Relaxed surfaces of Sr2In2SeS4 (P-3m1)

Miller indices refer to the conventional cell with roughly a = 4.1 Å, c = 16.4 Å. A slab's termination, or an adsorbate's site, needn't be the most stable one. Unless it was free, the lattice is the bulk crystal's, which may come from another functional.

A (0001) slab (2 In, 4 S, 1 Se and 2 Sr atoms), relaxed in r2SCAN+rVV10:
9
Lattice="4.1863 0 0 -2.0932 3.6255 0 0 0 28.9766" pbc="T T F"
S 2.093 1.208 7.664
In 0 2.417 8.619
S 0 2.417 10.99
Sr 2.093 1.208 12.604
Se 0 0 14.488
Sr 0 2.417 16.373
S 2.093 1.208 17.987
In 2.093 1.208 20.357
S 0 2.417 21.313
